Relaxed structures: amorphous Si64B28Ba8 oxide

A learned potential made each cell by melting and quenching, and DFT then relaxed it at 0 K.

A cell of the glass, with its volume free (B10Ba3O64Si23), relaxed in r2SCAN+rVV10:
100
Lattice="11.1955 0 0 0 11.1955 0 0 0 11.1955" pbc="T T T"
B 1.986 10.171 0.005
O 9.241 0.24 0.114
O 2.354 1.613 0.137
B 7.231 4.655 0.193
Si 7.829 10.653 0.181
Si 3.666 2.538 0.313
O 5.882 4.741 0.462
B 3.555 5.18 0.575
Si 10.199 1.341 0.765
O 6.867 0.493 0.949
O 4.78 10.114 0.942
O 3.192 3.926 1.022
O 10.47 4.952 1.044
O 7.923 9.267 1.014
Si 10.588 6.612 1.104
O 4.623 1.652 1.25
O 7.931 4.474 1.349
O 1.982 10.3 1.346
O 3.993 6.111 1.498
O 6.607 6.972 1.462
Si 5.401 0.262 1.604
O 9.569 2.554 1.599
Si 5.573 5.768 1.725
O 11.105 0.581 1.843
O 9.223 7.148 1.813
Si 9.378 4.124 1.916
Si 7.826 7.932 1.922
O 0.574 6.821 2.21
Si 0.887 10.687 2.472
O 0.148 9.311 2.923
O 2.575 8.318 3.005
O 5.671 4.988 3.151
Si 0.998 7.968 3.237
O 5.571 11.156 3.172
O 4.912 8.034 3.313
O 9.423 4.557 3.472
O 7.507 8.208 3.502
B 3.629 7.733 3.619
O 1.487 0.133 3.827
Si 6.166 7.862 4.348
B 5.748 0.486 4.435
B 5.569 5.155 4.508
O 0.764 2.544 4.578
O 4.971 1.612 4.701
O 3.421 6.847 4.664
O 0.885 7.477 4.799
Si 0.748 0.965 4.998
Si 9.085 4.767 5.045
O 6.039 6.353 5.033
O 1.664 4.96 5.063
O 10.439 0.501 5.307
O 5.026 4.201 5.34
O 6.63 11.179 5.318
Si 2.031 6.487 5.408
O 7.921 3.72 5.46
Si 0.695 3.798 5.592
O 8.728 6.245 5.555
O 5.97 8.879 5.565
Si 4.967 2.671 5.917
O 10.412 4.329 5.88
B 9.292 0.465 6.09
O 1.646 0.788 6.347
Si 7.154 9.867 6.336
O 8.719 10.459 6.282
O 8.859 1.618 6.718
Si 7.771 2.815 6.822
O 3.662 2.408 6.865
O 6.226 2.373 6.88
O 7.822 8.318 6.943
O 2.296 6.701 6.993
O 1.193 3.3 7.06
Si 8.625 6.924 7.081
Si 2.169 2.009 7.283
O 6.323 10.248 7.716
O 10.065 6.91 7.754
Ba 5.338 7.313 7.796
O 3.476 4.914 8.038
O 7.615 6.02 8.047
B 2.341 5.716 8.062
O 8.053 3.671 8.164
O 1.837 1.593 8.801
O 5.835 4.69 8.796
B 7.289 4.791 8.783
Ba 0.556 8.292 8.849
O 1.411 5.777 8.969
B 6.274 10.473 9.048
Ba 10.402 4.73 9.311
Si 4.357 4.434 9.357
O 5.039 10.712 9.627
O 7.416 10.407 9.828
O 4.206 2.941 10.009
O 5.185 8.158 10.135
Si 1.258 1.227 10.242
O 7.819 4.81 10.185
O 3.692 5.455 10.446
O 1.017 10.811 10.399
O 2.878 9.421 10.511
Si 4.54 9.491 10.641
O 11.056 1.958 10.672
O 10.845 7.149 10.846

A cell of the glass, with its volume free (B10Ba3O64Si23), relaxed in r2SCAN+rVV10:
100
Lattice="11.278 0 0 0 11.278 0 0 0 11.278" pbc="T T T"
O 8.123 4.128 0.231
B 4.588 5.355 0.612
O 0.999 4.713 0.747
O 1.239 9.221 0.656
O 2.702 2.832 0.889
O 7.618 9.838 0.929
O 5.725 6 1.015
Si 3.515 1.437 1.156
B 9.377 1.74 1.203
B 9.026 4.207 1.276
O 2.332 0.378 1.481
O 3.531 5.275 1.511
Ba 11.123 7.268 1.463
Si 2.312 4.21 1.609
O 9.864 0.616 1.784
O 9.478 5.329 1.791
B 8.107 8.946 1.825
Si 1.729 10.173 1.79
O 9.46 2.955 1.855
O 7.569 7.728 2.102
O 5.004 8.224 2.146
Si 6.081 7.019 2.249
O 4.578 1.776 2.297
O 9.331 9.302 2.42
O 5.165 10.774 2.749
O 2.825 9.535 2.831
Si 10.125 10.695 2.787
O 0.447 10.424 2.869
Si 4.421 9.409 3.071
O 1.837 4.127 3.158
B 5.12 0.85 3.267
O 6.481 1.231 3.657
O 6.002 6.299 3.692
O 0.187 6.9 3.998
Ba 10.03 4.55 4.174
O 9.719 11.143 4.29
O 4.175 0.944 4.464
O 4.617 8.966 4.639
Si 2.357 4.365 4.702
B 6.859 1.874 4.769
O 3.742 3.594 4.906
O 2.407 5.937 5.043
O 8.204 1.976 5.085
O 7.996 5.213 5.101
Si 6.729 6.118 5.163
Si 1.238 7.096 5.159
O 2.109 8.496 5.198
Ba 1.687 0.048 5.257
O 10.722 2.082 5.328
Si 9.461 1.053 5.366
Si 4.407 2.213 5.455
O 5.988 2.45 5.663
O 1.204 3.773 5.66
O 7.046 7.656 5.692
Si 3.613 8.631 5.83
O 5.655 5.562 6.286
Si 0.351 2.732 6.594
O 8.839 9.314 6.575
O 0.561 7.168 6.67
O 9.52 0.27 6.78
O 3.614 1.778 6.78
O 3.918 7.403 6.795
O 3.47 9.934 6.811
B 9.813 10.208 6.802
Si 7.689 8.292 7.007
O 11.123 9.785 6.958
O 1.106 1.563 7.272
O 10.671 3.705 7.473
Si 4.758 6.179 7.455
Si 0.368 8.405 7.715
O 8.372 7.136 7.935
O 6.571 9.072 7.899
O 3.8 5.035 8.066
Si 3.58 1.423 8.354
Si 3.025 9.839 8.404
B 9.563 6.905 8.533
O 1.723 8.866 8.47
O 5.12 0.971 8.67
O 5.504 6.865 8.737
O 10.493 7.92 8.745
O 2.715 0.097 8.779
Si 10.065 4.085 8.916
O 9.864 5.677 9.008
O 8.706 3.237 9.125
Si 5.678 8.437 9.106
O 3.277 2.75 9.23
O 4.243 9.187 9.238
Si 3.397 4.341 9.469
O 1.889 4.836 9.833
Si 5.641 0.986 10.197
O 11.053 3.799 10.197
O 6.494 2.348 10.372
Si 8.008 2.842 10.536
O 6.466 8.599 10.525
O 6.536 10.967 10.482
O 4.448 4.789 10.637
B 0.891 4.418 10.662
O 4.321 0.957 11.123
B 6.84 9.796 11.087
O 8.856 1.633 11.23

A cell of the glass, with its volume free (B10Ba3O64Si23), relaxed in r2SCAN+rVV10:
100
Lattice="11.1962 0 0 0 11.1962 0 0 0 11.1962" pbc="T T T"
O 10.17 0.26 0.027
Si 4.492 10.567 0.018
B 5.183 7.786 0.076
B 10.394 1.548 0.329
O 7.554 3.126 0.44
Si 11.044 10.111 0.397
O 2.424 2.709 0.673
O 9.289 4.992 0.74
O 3.045 10.605 0.697
O 0.65 4.512 0.839
Si 10.778 5.721 0.773
O 5.056 2.817 0.857
Si 3.696 3.659 0.948
O 9.945 8.968 0.901
O 5.589 10.988 1.114
O 11.175 1.936 1.4
O 6.221 5.131 1.435
O 5.254 7.396 1.388
Si 1.065 3.103 1.493
Si 6.393 3.476 1.492
O 7.861 9.838 1.48
B 8.859 8.955 1.713
O 0.649 10.501 1.77
B 5.864 6.309 2.003
Si 2.215 10.525 2.078
O 10.858 6.461 2.232
Si 6.614 10.523 2.264
O 3.574 4.269 2.463
O 8.701 7.944 2.66
O 2.536 9.164 2.922
O 2.665 0.575 3.013
O 6.578 2.998 3.014
O 7.084 0.605 3.083
O 1.444 3.361 3.06
O 5.985 9.367 3.218
O 6.168 6.562 3.313
B 2.62 3.967 3.4
Si 9.967 7.179 3.354
B 6.388 1.669 3.766
O 4.97 1.414 3.97
Si 5.767 8.008 4.033
O 10.793 8.31 4.164
Si 3.606 0.686 4.343
O 4.199 7.828 4.395
Si 3.058 8.969 4.44
O 9.502 6.057 4.498
O 2.889 4.314 4.679
O 3.747 10.355 4.937
O 7.079 1.929 5.04
Ba 6.876 4.632 5.163
O 6.697 7.937 5.339
O 2.749 1.507 5.432
O 1.862 8.513 5.449
O 0.411 4.732 5.555
Si 0.252 8.424 5.636
B 7.858 0.991 5.66
O 9.207 1.252 5.787
Si 10.335 5.67 5.875
Si 1.964 4.545 5.981
O 7.38 11.004 6.187
O 11.003 7.047 6.446
O 10.97 9.666 6.523
O 2.609 5.885 6.636
O 0.503 1.31 6.837
O 9.295 4.888 6.848
Si 2.051 1.753 6.86
Si 6.385 7.814 6.949
O 4.815 7.298 7.003
B 6.378 10.598 7.026
Si 10.116 1.221 7.139
O 2.074 3.37 7.073
O 5.001 4.6 7.094
O 5.356 0.224 7.366
Si 4.075 5.914 7.35
O 7.126 3.53 7.587
O 7.352 6.777 7.618
O 6.42 9.325 7.551
B 10.196 9.796 7.723
O 2.913 1.029 8.021
O 9.62 2.542 7.953
Si 8.664 3.833 7.974
O 9.807 11.092 8.008
B 5.747 3.743 8.169
O 5.036 2.54 8.434
Si 4.493 1.047 8.456
O 9.969 8.75 8.491
O 3.642 5.983 8.922
Ba 1.231 7.751 9.046
O 5.847 4.517 9.387
O 8.721 4.469 9.477
Ba 8.458 7.339 9.79
O 4.586 0.287 9.898
Si 4.761 5.494 10.001
O 5.601 6.852 10.359
O 0.787 9.595 10.458
O 9.875 2.551 10.749
O 10.923 6.588 10.661
O 4.799 8.995 10.824
Si 8.859 3.769 10.956
O 3.816 4.956 11.189

A cell of the glass, with its volume free (B10Ba3O64Si23), relaxed in r2SCAN+rVV10:
100
Lattice="11.4174 0 0 0 11.4174 0 0 0 11.4174" pbc="T T T"
Si 6 3.954 0.196
O 6.192 5.596 0.31
O 3.602 6.21 0.382
O 10.5 8.545 0.429
Si 5.131 6.814 0.471
O 4.396 3.712 0.635
O 6.238 10.626 0.88
Si 1.152 0.949 1.107
O 6.917 3.128 1.165
Si 3.507 4.891 1.346
O 2.512 0.195 1.438
O 11.32 11.307 1.394
O 8.038 8.729 1.529
O 1.978 4.508 1.584
Ba 9.335 4.237 1.84
Si 9.585 8.191 1.778
Si 7.43 10.177 1.904
O 8.684 11.222 1.892
O 0.704 2.256 1.977
O 5.226 7.464 1.965
Ba 1.767 9.18 1.955
O 9.692 6.696 2.192
Ba 4.84 1.46 2.277
Si 10.175 10.96 2.506
Si 1.679 3.337 2.721
O 4.277 5.39 2.725
O 10.27 9.345 2.782
B 5.002 6.535 2.974
O 3.028 2.741 3.249
O 6.641 10.222 3.333
O 10.35 0.41 3.843
O 8.629 3.109 3.819
O 0.707 4.095 3.786
O 7.218 1.186 3.987
O 1.575 10.029 4.136
O 5.512 6.794 4.188
B 7.84 2.352 4.506
Si 6.678 11.221 4.618
O 5.159 0.09 5.117
B 1.743 10.759 5.215
Si 10.827 0.916 5.307
Si 0.435 3.774 5.342
O 10.863 2.521 5.449
O 6.62 4.686 5.377
Si 5.733 6.015 5.579
O 0.853 0.321 5.683
O 7.543 10.561 5.786
O 7.495 2.56 5.863
O 11.335 5.155 6.006
O 2.88 10.652 6.036
O 1.769 3.415 6.164
O 4.316 5.616 6.233
Si 4.101 0.215 6.349
B 7.072 3.763 6.288
O 9.721 0.494 6.406
O 3.68 1.759 6.544
O 6.505 7.072 6.511
O 9.619 9.349 6.817
Si 8.764 10.708 6.826
O 11.314 7.441 7.243
Si 2.627 2.7 7.313
Si 0.502 5.952 7.281
O 2.095 6.105 7.436
O 8.709 6.949 7.379
O 7.028 4.077 7.635
Si 3.56 5.452 7.647
B 7.365 7.085 7.562
Si 9.879 8.026 7.673
O 4.767 11.234 7.775
O 3.422 3.897 8.08
O 8.154 10.857 8.312
O 1.707 1.921 8.399
O 4.594 8.797 8.451
O 7.317 1.634 8.586
O 11.368 5.124 8.574
O 4.406 6.213 8.806
O 6.857 7.326 8.806
Si 7.306 3.197 8.971
Si 4.22 10.285 8.955
B 7.55 0.39 9.061
Si 5.28 7.527 9.145
O 2.642 10.417 9.233
O 0.394 11.136 9.216
O 10.627 2.117 9.324
O 9.937 8.331 9.267
Si 0.641 1.326 9.456
B 1.329 10.165 9.491
O 8.758 3.581 9.606
B 10.067 3.264 9.792
B 11.219 5.315 9.916
O 6.159 3.569 10.037
O 0.978 8.974 10.101
O 7.219 0.046 10.349
O 4.955 10.687 10.34
Si 11.042 8.093 10.411
O 0.033 6.514 10.522
O 10.767 4.199 10.595
O 5.291 7.892 10.732
O 1.143 1.465 10.975
B 6.154 10.899 10.951

A cell of the glass, with its volume free (B10Ba3O64Si23), relaxed in r2SCAN+rVV10:
100
Lattice="11.3187 0 0 0 11.3187 0 0 0 11.3187" pbc="T T T"
B 2.125 1.677 0.109
O 0.212 5.057 0.371
O 1.038 2.468 0.563
B 5.614 3.009 0.589
O 2.711 4.452 0.737
O 5.586 4.363 0.768
O 6.406 6.847 0.815
Ba 10.143 0.64 0.982
O 2.728 0.829 0.961
Si 1.205 3.99 1.157
O 8.804 2.929 1.302
Si 5.608 8.179 1.297
O 0.173 9.346 1.341
O 6.267 2.24 1.498
O 4.123 7.737 1.809
O 1.505 7.62 2.245
Si 7.633 2.592 2.343
O 6.481 8.977 2.343
B 0.572 8.609 2.424
Si 2.823 0.568 2.557
O 0.89 3.969 2.717
O 3.533 10.469 2.757
Si 2.985 7.392 2.893
O 1.266 0.605 3.068
O 7.991 1.191 3.097
O 3.717 1.731 3.249
O 3.025 5.79 3.276
O 7.342 3.686 3.525
O 0 8.928 3.622
O 10.146 0.037 3.744
B 6.731 9.142 3.771
B 4.171 5.381 3.917
O 7.853 10.045 3.959
Si 8.55 0.108 4.168
O 4.508 4.086 4.154
O 10.419 6.836 4.189
O 3.11 8.364 4.185
Si 3.941 9.78 4.199
Si 0.185 0.725 4.299
Si 0.835 3.567 4.298
O 4.958 6.408 4.315
O 11.133 2.314 4.441
O 7.14 7.863 4.415
O 5.5 9.631 4.427
Si 3.755 2.71 4.535
B 10.56 8.176 4.459
O 2.231 3.068 4.893
Si 7.741 4.169 5.011
O 9.306 4.563 4.994
O 0.476 4.846 5.21
Si 6.227 6.836 5.201
Si 10.412 5.664 5.309
O 3.284 10.732 5.31
O 0.756 0.089 5.633
O 6.977 5.461 5.569
O 10.005 8.72 5.588
O 8.556 0.653 5.695
O 4.411 2.093 5.875
O 7.53 3.021 6.129
Si 2.118 10.97 6.433
O 5.672 7.474 6.637
Si 8.249 1.767 6.814
O 10.279 6.398 6.77
Si 9.693 7.917 6.967
B 3.833 1.709 7.069
O 2.677 1.013 7.17
O 6.694 9.933 7.209
O 8.15 7.753 7.423
O 1.931 9.739 7.378
Si 6.659 8.349 7.574
O 9.561 2.233 7.669
O 7.259 1.101 7.939
O 10.444 8.738 8.137
O 10.629 0.164 8.215
O 4.468 2.083 8.234
Si 7.128 10.908 8.44
B 10.128 1.396 8.666
Ba 3.115 8.128 8.664
Si 10.117 10.121 8.909
O 6.032 8.326 9.111
O 8.508 10.316 9.074
O 3.391 4.09 9.493
O 6.051 10.674 9.645
Si 3.903 2.544 9.658
O 10.08 1.737 9.948
O 6.968 5.265 10.021
O 2.556 1.769 10.149
B 5.857 9.369 10.053
Ba 9.102 4.13 10.337
O 1.825 6.106 10.264
O 10.68 9.911 10.418
O 4.403 6.157 10.642
O 1.925 9.039 10.563
Si 3.131 5.178 10.651
O 5.023 2.412 10.814
B 0.655 6.199 11.002
O 11.215 7.315 10.992
Si 5.937 5.662 11.133
Si 0.474 8.891 11.09
O 5.38 9.101 11.273

A cell of the glass, with its volume free (B10Ba3O64Si23), relaxed in r2SCAN+rVV10:
100
Lattice="11.5524 0 0 0 11.5524 0 0 0 11.5524" pbc="T T T"
O 8.368 9.605 0.091
O 1.493 8.468 0.183
Si 3.028 3.291 0.438
O 1.383 3.503 0.476
Si 1.304 6.85 0.521
O 3.359 1.747 0.553
Si 9.811 9.802 0.725
B 7.348 3.839 0.941
O 10.178 11.365 1.121
B 9.475 2.57 1.2
Si 5.669 10.307 1.403
Si 5.027 5.182 1.48
O 8.477 3.394 1.609
O 3.684 4.24 1.616
O 6.343 4.28 1.738
Si 3.277 0.693 1.813
O 4.729 11.529 1.789
O 4.806 8.957 1.856
O 2.023 11.309 1.889
O 1.41 6.565 2.076
O 10.133 8.932 2.063
B 10.356 0.602 2.207
O 10.286 1.993 2.152
O 7.049 10.381 2.26
O 5.046 6.39 2.517
Si 5.342 7.905 2.96
O 3.436 1.691 3.116
Ba 1.769 9.183 3.161
O 6.861 8.24 3.341
Ba 0.661 4.464 3.364
B 9.803 8.976 3.402
O 10.447 0.121 3.488
B 7.31 9.632 3.476
O 8.705 9.567 3.911
O 10.733 8.395 4.256
O 5.871 1.199 4.37
O 4.493 8.04 4.37
B 6.803 0.222 4.52
Si 4.286 1.592 4.482
O 6.576 10.425 4.568
Si 9.718 0.854 4.743
O 8.124 0.636 4.813
O 10.015 2.466 4.868
O 4.186 3.134 4.997
O 10.952 5.839 4.997
O 5.148 5.623 5.198
O 1.794 10.493 5.245
B 2.234 0.151 5.426
O 3.589 0.529 5.461
Si 10.538 7.284 5.465
O 1.34 1.28 5.616
Si 5.073 7.192 5.629
O 8.951 7.571 5.932
Si 4.762 4.245 5.976
B 7.759 6.911 6.003
O 10.408 0.249 6.118
O 7.748 5.574 6.07
O 6.591 7.659 6.087
B 9.934 2.898 6.206
Si 0.164 1.144 6.697
O 8.769 3.354 6.685
O 6.089 3.648 6.698
O 4.032 7.34 6.842
O 11.352 7.866 6.766
Ba 8.2 10.004 6.837
O 11.01 2.607 7.005
Si 7.529 4.304 7.021
O 3.579 4.702 6.996
Si 3.34 6.149 7.697
O 1.774 6.429 7.811
O 0.763 0.528 8.05
Si 0.452 7.297 8.129
O 7.51 4.746 8.582
O 10.949 6.291 8.837
O 4.101 6.113 9.111
O 0.812 8.5 9.142
O 7.457 9.998 9.108
O 8.62 2.559 9.285
Si 0.418 0.539 9.627
O 10.333 0.488 9.665
Si 8.191 4.029 9.862
O 0.167 4.062 10.042
Si 10.882 5.443 10.21
Si 9.125 1.374 10.277
O 1.145 10.817 10.303
O 0.944 1.86 10.375
O 9.352 4.997 10.434
O 3.542 3.907 10.568
Si 3.779 5.53 10.558
Si 0.713 9.281 10.558
Si 7.4 10.44 10.614
O 7.908 0.468 10.768
B 0.783 3.133 10.808
O 7.2 3.826 11.134
O 2.422 6.176 11.112
O 10.746 9.324 11.066
O 5.955 10.325 11.367
O 9.75 2.287 11.469
O 5.026 5.829 11.543
O 11.417 6.314 11.463
